Relaxed structures: I4/mmm SnF4(001) on I41/amd YPO4(110)

5 cells of SnF4(001) on 3 of YPO4(110), with [110] along [001]; the film is strained by +4.8% and +1.3% in the plane and −0.6% along its normal. The learned potential PET-MAD placed the film on the substrate, for up to three pairs of terminations. DFT then relaxed up to 6 Å on each side of the interface, with the rest of the substrate held and the rest of the film rigid, and the same atoms of each slab alone.

The strained slab of I4/mmm SnF4(001) alone (100 F and 25 Sn atoms), relaxed in r2SCAN+rVV10:
125
Lattice="3.1755 5.1166 0 -13.9543 5.1166 0 0 0 33.6" pbc="T T F"
F -11.212 7.063 7.35
F -1.317 0.928 7.359
F -6.267 3.997 7.354
F -2.2 5.018 7.356
F -7.154 8.087 7.354
Sn -1.316 0.926 9.224
F 0.712 1.436 9.203
F -1.757 2.972 9.204
F -8.297 3.489 9.206
Sn -6.264 3.997 9.22
F 2.302 3.998 9.208
F -4.234 4.508 9.207
F -10.771 5.018 9.207
Sn -2.204 5.021 9.223
F -0.172 5.534 9.209
F -6.709 6.043 9.205
Sn -11.212 7.066 9.217
F -2.641 7.068 9.204
F -9.182 7.577 9.202
Sn -7.152 8.089 9.221
F -1.313 0.927 11.105
F -6.266 4.001 11.102
F -2.195 5.019 11.104
F -11.216 7.07 11.099
F -7.152 8.091 11.103
F -3.79 2.468 11.171
F 0.273 3.487 11.171
F -8.734 5.539 11.172
F -4.673 6.556 11.171
F -9.616 9.627 11.171
F 0.716 1.443 13.052
Sn -3.787 2.467 13.053
F -1.756 2.978 13.055
F -8.291 3.49 13.052
Sn 0.274 3.49 13.053
F 2.305 4.002 13.055
F -4.23 4.513 13.052
F -10.764 5.025 13.055
Sn -8.734 5.537 13.053
F -0.169 5.537 13.052
F -6.703 6.048 13.055
Sn -4.673 6.56 13.053
F -2.642 7.072 13.055
F -9.177 7.583 13.052
Sn -9.619 9.63 13.053
F -1.313 0.932 14.942
F -3.788 2.468 14.945
F 0.273 3.491 14.945
F -6.26 4.002 14.942
F -2.199 5.025 14.942
F -8.734 5.538 14.945
F -4.673 6.561 14.945
F -11.206 7.072 14.942
F -7.145 8.095 14.942
F -9.62 9.631 14.945
Sn -1.314 0.932 16.834
F 0.717 1.443 16.835
F -1.757 2.978 16.832
F -8.291 3.49 16.835
Sn -6.261 4.002 16.834
F 2.304 4.002 16.832
F -4.23 4.513 16.835
F -10.765 5.025 16.832
Sn -2.2 5.025 16.834
F -0.169 5.537 16.835
F -6.704 6.048 16.832
Sn -11.207 7.072 16.834
F -2.643 7.072 16.832
F -9.176 7.583 16.835
Sn -7.146 8.095 16.834
F -1.314 0.933 18.725
F -3.786 2.467 18.722
F 0.275 3.49 18.722
F -6.261 4.003 18.725
F -2.2 5.026 18.725
F -8.733 5.537 18.722
F -4.672 6.56 18.722
F -11.208 7.073 18.725
F -7.146 8.096 18.725
F -9.618 9.63 18.722
F 0.716 1.443 20.613
Sn -3.787 2.467 20.614
F -1.756 2.978 20.615
F -8.291 3.49 20.613
Sn 0.274 3.49 20.614
F 2.305 4.002 20.615
F -4.23 4.513 20.613
F -10.764 5.025 20.615
Sn -8.734 5.537 20.614
F -0.169 5.537 20.613
F -6.703 6.048 20.615
Sn -4.673 6.56 20.614
F -2.642 7.072 20.615
F -9.177 7.583 20.613
Sn -9.619 9.63 20.614
F -3.786 2.456 22.495
F 0.275 3.479 22.495
F -8.732 5.526 22.495
F -4.671 6.549 22.495
F -9.618 9.619 22.495
F -1.36 0.932 22.57
F -6.307 4.002 22.57
F -2.245 5.026 22.57
F -11.253 7.072 22.57
F -7.192 8.095 22.57
Sn -1.331 0.933 24.459
F 0.702 1.465 24.499
F -1.781 2.982 24.498
F -8.306 3.511 24.499
Sn -6.278 4.003 24.459
F 2.28 4.005 24.498
F -4.245 4.535 24.499
F -10.788 5.028 24.498
Sn -2.217 5.027 24.459
F -0.184 5.558 24.499
F -6.727 6.052 24.498
Sn -11.225 7.073 24.459
F -2.666 7.075 24.498
F -9.192 7.605 24.499
Sn -7.163 8.097 24.459
F -1.357 0.935 26.32
F -6.303 4.005 26.32
F -2.242 5.028 26.32
F -11.25 7.075 26.32
F -7.189 8.098 26.32
